Relaxed structures: amorphous Zn58Sn26In16 oxide

A learned potential made each cell by melting and quenching, and DFT then relaxed it at 0 K.

A cell of the glass, with its volume free (In6O55Sn11Zn24), relaxed in r2SCAN+rVV10:
96
Lattice="10.7676 0 0 0 10.7676 0 0 0 10.7676" pbc="T T T"
O 10.228 5.744 0.026
O 8.615 2.794 0.234
Zn 5.927 6.648 0.256
Zn 7.628 9.265 0.254
O 4.23 1.975 0.416
O 9.475 8.779 0.409
O 4.389 9.673 0.354
In 0.096 10.389 0.481
Sn 3.009 8.178 0.605
In 8.718 4.71 1.133
O 4.913 4.906 1.077
Sn 10.675 7.372 1.151
O 1.926 0.119 1.269
O 6.531 0.166 1.253
O 1.94 3.684 1.492
Zn 9.602 2.02 1.625
O 1.848 6.68 1.577
O 6.53 8.106 1.723
Zn 3.14 5.159 1.819
Sn 2.813 1.898 1.853
O 9.515 0.216 2.066
Sn 5.189 9.823 2.254
O 9.349 6.521 2.382
Zn 5.733 3.951 2.521
O 3.59 8.568 2.58
O 9.702 3.613 2.652
O 0.532 8.607 2.802
Zn 7.63 0.751 2.89
O 7.256 5.12 2.901
O 3.876 0.537 3.033
Zn 0.766 3.701 3.121
Sn 7.573 7.066 3.137
Zn 2.136 10.081 3.131
O 1.29 1.76 3.239
O 6.815 2.492 3.304
O 4.082 3.256 3.418
Zn 1.466 7.036 3.684
O 3.17 5.965 3.837
In 10.001 10.005 3.892
O 6.154 10.425 3.904
Zn 8.214 3.634 4.051
In 5.166 1.625 4.43
O 6.046 7.438 4.45
Zn 4.094 7.602 4.352
O 8.601 8.347 4.422
O 8.657 0.604 4.646
O 1.097 10.353 4.825
O 1.522 3.946 4.906
Sn 3.56 4.335 5.128
Zn 6.873 9.121 5.139
In 1.604 1.69 5.262
O 9.313 4.207 5.433
O 0.641 7.147 5.52
O 3.523 9.004 5.501
O 5.477 4.668 5.676
O 3.541 2.198 5.904
Zn 1.718 8.903 6.027
Zn 5.948 6.445 6.2
Zn 7.598 0.691 6.258
O 6.182 2.039 6.255
Zn 0.989 5.304 6.299
In 9.486 7.589 6.292
O 0.212 1.691 6.74
O 2.907 5.41 6.704
O 6.344 9.947 6.728
O 7.654 6.878 6.954
Sn 9.535 3.253 7.103
O 9.057 9.522 7.108
Zn 4.483 9.364 7.184
Zn 4.713 1.531 7.436
Zn 6.226 3.768 7.356
O 4.851 7.469 7.463
O 8.646 1.54 7.714
O 1.046 9.546 7.716
Sn 10.317 0.138 7.804
O 0.336 4.22 7.781
O 8.032 4.276 8.075
Zn 7.305 9.163 8.188
O 9.97 6.874 8.279
Sn 3.74 6.155 8.408
O 4.206 0.044 8.483
O 4.973 4.649 8.676
Sn 8.119 6.191 8.849
Zn 0.739 8.015 8.794
O 1.908 6.493 9.037
O 5.96 2.216 9.194
Zn 0.453 5.259 9.302
Zn 7.973 1.704 9.593
O 7.183 7.832 9.57
O 7.158 10.584 9.585
O 10.245 0.702 9.668
Sn 5.29 0.507 10.162
Zn 5.136 3.646 10.339
O 4.181 7.025 10.298
O 7.329 5.413 10.539
O 1.208 8.604 10.639

A cell of the glass, with its volume free (In8O59Sn11Zn25), relaxed in r2SCAN+rVV10:
103
Lattice="10.8927 0 0 0 10.8927 0 0 0 10.8927" pbc="T T T"
Zn 6.259 10.074 0.011
O 6.992 8.335 0.392
Zn 8.762 2.118 0.579
O 1.686 10.026 0.682
O 4.121 6.106 0.778
O 1.313 4.632 0.896
Sn 3.571 10.864 0.897
O 5.459 0.611 1.044
O 9.314 6.604 1.102
O 2.513 1.824 1.386
In 8.031 4.972 1.41
O 10.121 1.081 1.556
Zn 0.255 6.116 1.719
Zn 2.772 3.693 1.823
O 4.836 3.663 1.8
O 10.408 9.107 1.921
O 7.7 2.946 1.964
Zn 5.84 2.029 2.255
Zn 0.884 1.639 2.426
O 1.739 7.113 2.441
Sn 4.873 5.612 2.521
Sn 1.453 9.127 2.534
Zn 9.114 7.801 2.638
O 3.338 9.919 2.774
O 6.817 5.824 2.879
Zn 9.79 10.561 3.057
O 4.31 7.225 3.522
O 0.955 0.022 3.602
O 3.216 4.797 3.564
O 10.07 6.075 3.572
Zn 8.146 2.263 3.781
O 6.497 1.254 3.87
O 0.898 2.895 3.969
Sn 2.493 6.615 4.328
O 9.004 8.893 4.269
O 9.337 0.909 4.453
Zn 2.945 10.775 4.482
O 3.725 1.646 4.606
Zn 2.769 3.226 4.613
Zn 7.699 5.845 4.59
O 1.425 8.377 4.66
O 8.376 3.929 4.768
Zn 5.166 8.326 4.823
In 10.449 4.394 4.891
In 10.406 7.579 5.254
In 0.322 1.217 5.43
Sn 5.462 1.122 5.548
O 1.195 5.599 5.538
O 4.963 10.003 5.618
O 6.349 6.971 5.651
Zn 8.439 10.477 5.656
O 3.537 7.321 6.018
O 9.027 6.223 6.06
O 5.617 3.049 6.247
O 1.868 10.805 6.19
Zn 7.411 3.655 6.412
O 0.072 3.087 6.515
O 7.206 0.777 6.593
Zn 2.194 8.69 6.606
O 3.64 4.665 6.971
O 8.618 8.99 7.007
O 9.997 0.474 7.095
Zn 1.602 4.257 7.198
Sn 4.819 6.321 7.228
O 0.358 8.05 7.231
Sn 7.732 7.204 7.271
O 4.555 0.989 7.446
O 6.681 5.307 7.569
Zn 5.244 9.698 7.728
O 2.404 2.412 7.784
Sn 4.376 3.017 7.938
Sn 2.654 0.383 8.03
O 8.435 2.992 7.964
Sn 10.261 9.636 8.024
O 6.016 7.854 8.145
O 3.31 9.337 8.08
Zn 10.272 2.194 8.182
Sn 7.288 1.279 8.561
Zn 0.031 6.73 8.793
O 0.868 4.961 8.859
O 8.879 6.594 8.91
O 1.008 10.409 8.937
O 4.012 6.548 9.038
O 6.408 10.493 9.048
O 6.038 2.832 9.197
In 7.874 4.628 9.189
O 3.564 3.776 9.825
O 3.336 0.777 9.905
O 8.723 1.019 9.918
O 0.376 2.06 9.885
Zn 2.469 8.817 9.878
O 9.713 9.271 9.876
Zn 2.268 2.341 10.229
In 2.521 5.674 10.215
O 1.275 7.35 10.169
Zn 0.095 3.938 10.366
In 5.383 7.337 10.435
Zn 8.688 7.824 10.564
O 6.603 5.337 10.719
Zn 5.25 3.893 10.773
O 9.129 3.989 10.756
O 4.231 9.129 10.84
In 10.759 10.886 10.767

A cell of the glass, with its volume free (In6O56Sn11Zn25), relaxed in r2SCAN+rVV10:
98
Lattice="10.684 0 0 0 10.684 0 0 0 10.684" pbc="T T T"
O 10.063 7.21 0.045
O 7.327 8.853 0.001
O 9.343 0.31 0.345
O 7.6 5.742 0.262
O 3.981 0.567 0.449
O 5.205 3.211 0.436
Sn 3.623 4.621 0.482
Sn 5.575 9.8 0.523
O 7.983 3.097 0.596
Zn 9.293 4.619 0.592
O 1.262 1.157 0.704
Zn 8.319 7.469 0.855
In 2.323 10.018 1.077
O 4.09 8.599 1.169
Zn 6.602 4.454 1.349
O 2.358 6.039 1.251
Zn 7.947 1.265 1.434
Zn 0.676 7.044 1.41
Zn 4.98 1.668 1.792
O 4.918 5.419 1.933
O 2.805 3.448 2.001
O 10.344 5.303 2.141
Zn 3.787 7.071 2.291
O 5.933 10.605 2.343
Zn 1.56 1.986 2.407
O 1.499 8.472 2.392
Zn 1.465 4.821 2.705
O 8.291 7.426 2.808
O 2.443 0.29 3.132
O 7.342 4.665 3.163
O 8.226 1.774 3.265
Zn 4.251 4.154 3.325
O 10.044 10.16 3.456
O 5.145 2.501 3.569
Zn 6.586 6.447 3.8
O 0.663 2.783 3.94
O 4.967 7.575 3.854
Zn 5.446 9.552 3.927
In 9.296 5.388 3.958
Zn 9.957 1.382 4.074
O 2.971 5.319 4.092
Sn 1.221 9.502 4.055
Sn 7.025 2.975 4.25
Sn 8.789 8.663 4.283
Zn 3.471 1.211 4.64
O 0.409 5.657 4.92
O 7.174 9.523 4.904
O 2.43 8.114 5.119
O 8.125 6.691 5.255
O 4.432 10.391 5.35
O 8.43 3.974 5.438
O 5.667 5.35 5.409
Sn 3.957 6.607 5.404
O 10.415 8.567 5.44
In 1.681 4.102 5.511
O 1.585 0.043 5.684
O 9.299 0.859 5.942
O 6.597 2.121 5.998
O 3.237 2.649 5.981
Zn 7.308 0.326 6.079
Zn 0.837 7.027 6.25
Sn 3.084 9.48 6.61
O 2.825 5.577 6.743
Zn 5.002 2.899 6.84
Sn 7.332 5.402 6.754
O 4.431 7.949 6.883
In 9.255 2.668 6.973
In 10.613 10.235 6.979
O 0.584 3.319 7.131
Zn 2.046 1.807 7.425
O 1.402 8.699 7.545
Zn 6.096 8.388 7.759
O 6.961 10.158 7.805
O 3.284 0.31 7.906
O 5.841 4.482 7.997
O 0.225 6.376 8.017
O 7.201 6.915 8.04
O 8.496 4.291 8.104
Zn 3.846 4.973 8.219
Zn 5.151 0.139 8.318
O 0.636 0.933 8.445
O 5.304 2.008 8.536
O 9.568 9.272 8.549
Zn 10.626 4.626 8.557
O 8.672 1.605 8.772
Sn 0.312 7.979 9.156
O 4.973 9.115 9.341
In 6.966 2.891 9.443
O 2.952 3.683 9.466
Zn 6.358 6.068 9.543
Sn 8.136 10.336 9.498
Zn 3.826 1.99 9.847
O 4.385 6.078 9.816
Zn 3.606 7.845 9.973
Sn 10.508 1.662 10.093
O 10.614 3.641 10.196
O 1.847 8.57 10.268
O 6.693 0.732 10.512

A cell of the glass, with its volume free (In8O59Sn11Zn25), relaxed in r2SCAN+rVV10:
103
Lattice="10.8098 0 0 0 10.8098 0 0 0 10.8098" pbc="T T T"
O 10.478 3.729 0.294
Sn 3.86 4.028 0.311
Zn 6.91 5.39 0.291
O 8.473 6.73 0.504
O 5.055 5.709 0.721
Zn 1.521 10.076 0.737
O 0.228 0.91 0.822
Zn 8.756 2.788 0.779
In 7.392 0.011 1.134
Sn 9.793 5.384 1.242
In 1.882 6.599 1.19
Sn 1.057 2.678 1.421
Zn 4.34 9.092 1.638
Zn 4.535 1.077 1.661
Zn 7.847 8.043 1.725
O 3.151 10.624 1.738
O 4.904 2.937 1.777
O 8.06 4.568 1.844
O 2.465 4.546 1.861
O 7.795 1.803 2.249
O 5.764 10.354 2.413
O 0.122 6.372 2.509
Zn 4.942 6.388 2.579
O 3.316 7.548 2.581
O 1.057 9.273 2.635
Zn 6.693 3.501 2.767
O 8.465 9.616 2.762
O 10.467 3.194 2.92
O 2.157 2.203 3.09
O 6.511 7.533 3.115
Zn 1.93 0.335 3.307
Zn 3.74 3.683 3.329
O 5.48 4.82 3.63
Zn 10.168 9.465 3.62
In 9.119 1.772 3.875
Sn 2.181 8.41 4.14
In 6.757 9.477 4.083
Zn 0.99 3.485 4.35
Zn 10.209 6.541 4.254
O 10.549 0.378 4.461
Zn 6.703 6.004 4.546
O 7.917 3.44 4.629
O 2.769 10.181 4.741
O 0.279 8.129 4.93
O 2.761 4.186 4.956
O 4.775 1.997 5.237
O 7.544 0.897 5.335
O 0.291 5.172 5.329
O 8.574 6.087 5.251
O 3.2 7.287 5.476
O 8.152 9.05 5.692
O 5.465 9.744 5.766
O 10.524 2.653 5.898
Zn 3.909 0.208 6.042
Sn 6.589 2.603 6.015
Sn 9.333 4.353 6.018
Zn 2.024 5.84 6.153
O 6.174 6.854 6.207
Sn 3.575 3.208 6.482
In 10.653 0.561 6.561
O 5.328 4.076 6.746
Zn 7.926 7.381 6.774
Sn 4.684 8.025 6.755
Zn 10.605 8.136 6.869
Sn 7.318 10.411 6.946
O 0.852 9.742 7.205
O 3 1.507 7.282
O 7.917 3.62 7.266
O 2.146 4.289 7.563
O 6.283 1.322 7.734
Zn 0.518 3.183 7.709
O 3.611 9.426 7.72
O 9.02 0.113 7.818
O 1.391 7.219 7.785
O 10.181 4.757 8.016
O 9.244 7.581 8.11
Zn 5.507 5.28 8.209
O 4.253 6.739 8.219
O 6.298 9.218 8.234
O 0.428 1.508 8.516
Zn 8.419 4.967 8.767
Sn 1.847 8.996 8.784
In 1.114 5.593 9.008
Zn 2.313 1.536 9.129
O 6.952 6.18 9.146
Sn 6.546 2.242 9.51
O 4.979 3.55 9.465
In 4.719 10.122 9.454
Zn 6.975 8.062 9.684
In 9.969 0.361 9.752
O 2.683 10.597 9.798
Zn 9.66 7.929 10.022
O 0.191 9.38 10.016
Zn 4.136 7.029 10.123
O 7.658 3.769 10.156
O 2.763 5.483 10.241
O 8.211 1.262 10.372
O 5.594 0.825 10.622
O 2.488 8.132 10.604
O 0.144 6.422 10.655
O 2.49 2.575 10.754
O 5.263 8.555 10.776
O 8.13 9.227 10.783

A cell of the glass, with its volume free (In6O56Sn11Zn25), relaxed in r2SCAN+rVV10:
98
Lattice="10.7994 0 0 0 10.7994 0 0 0 10.7994" pbc="T T T"
O 5.601 9.897 0.004
O 7.101 6.842 0.44
O 2.578 9.067 0.472
O 10.317 8.085 0.619
O 7.274 4.111 0.752
Zn 3.054 2.883 0.892
O 7.565 1.318 1.31
O 10.652 5.05 1.447
Zn 1.346 0.161 1.555
Sn 5.976 2.744 1.559
O 7.87 9.068 1.628
Zn 3.811 5.758 1.72
Zn 0.706 6.819 1.763
Sn 6.426 10.492 1.755
Zn 0.247 3.1 1.876
Zn 8.75 4.506 2.044
Zn 9.705 9.289 1.987
O 1.792 2.019 2.179
O 4.218 3.899 2.193
O 5.032 1.05 2.276
Sn 6.842 7.465 2.339
Zn 3.299 8.583 2.306
O 2.455 6.837 2.639
O 5.294 8.94 2.597
O 10.493 0.001 2.818
Zn 8.929 1.238 2.86
O 5.396 6.229 2.956
O 2.357 10.1 3.116
O 9.626 3.065 3.229
O 8.177 5.987 3.162
O 10.72 8.028 3.278
O 6.751 3.212 3.357
Zn 3.794 0.497 3.646
O 7.492 0.081 3.752
Zn 3.613 3.869 4.009
Zn 6.592 4.971 3.963
Zn 1.557 1.966 4.291
O 7.328 8.041 4.276
Sn 0.731 9.572 4.379
Zn 6.608 1.709 4.469
Zn 1.687 6.532 4.636
O 3.517 2.137 4.718
Zn 4.714 6.795 4.703
In 9.224 7.224 4.686
O 3.271 5.474 4.931
O 5.245 0.306 4.996
Zn 10.174 3.942 4.971
Sn 6.453 9.575 5.086
O 0.9 0.491 5.325
O 10.748 5.927 5.268
O 1.133 3.399 5.447
O 2.009 8.329 5.474
O 9.903 9.092 5.583
O 5.801 5.324 5.712
O 4.931 8.361 5.712
O 6.584 2.467 6.263
In 4.468 1.511 6.551
O 9.101 4.17 6.593
Zn 3.99 5.047 6.713
O 8.508 7.1 6.802
In 7.147 4.44 6.933
O 7.341 10.128 6.861
O 3.349 10.601 6.898
Sn 3.387 8.519 7.07
In 1.336 0.086 7.303
Zn 1.65 3.335 7.29
In 10.143 5.866 7.414
Sn 9.09 9.01 7.429
Zn 7.594 1.358 7.463
O 3.767 3.283 7.53
O 3.337 6.552 7.688
O 10.084 10.695 7.97
O 5.732 1.047 8.35
O 0.911 4.839 8.263
O 1.854 9.087 8.339
O 1.173 1.818 8.433
O 4.786 8.658 8.579
O 10.272 7.85 8.683
O 6.447 4.321 8.886
Sn 6.177 9.994 8.905
O 8.551 1.979 8.973
Zn 5.006 2.91 9.018
O 7.922 9.054 9.158
Sn 10.354 1.283 9.485
Zn 2.957 5.863 9.462
O 9.305 5.351 9.573
Zn 8.219 3.65 9.883
Sn 0.968 8.629 10.05
Sn 0.423 4.775 10.245
In 8.764 7.379 10.202
Zn 6.047 5.469 10.427
O 1.375 6.65 10.397
O 2.333 4.216 10.536
Zn 4.25 8.408 10.481
O 0.375 10.638 10.647
O 4.757 2.522 10.798
O 10.404 2.879 10.753
O 4.38 6.42 10.759
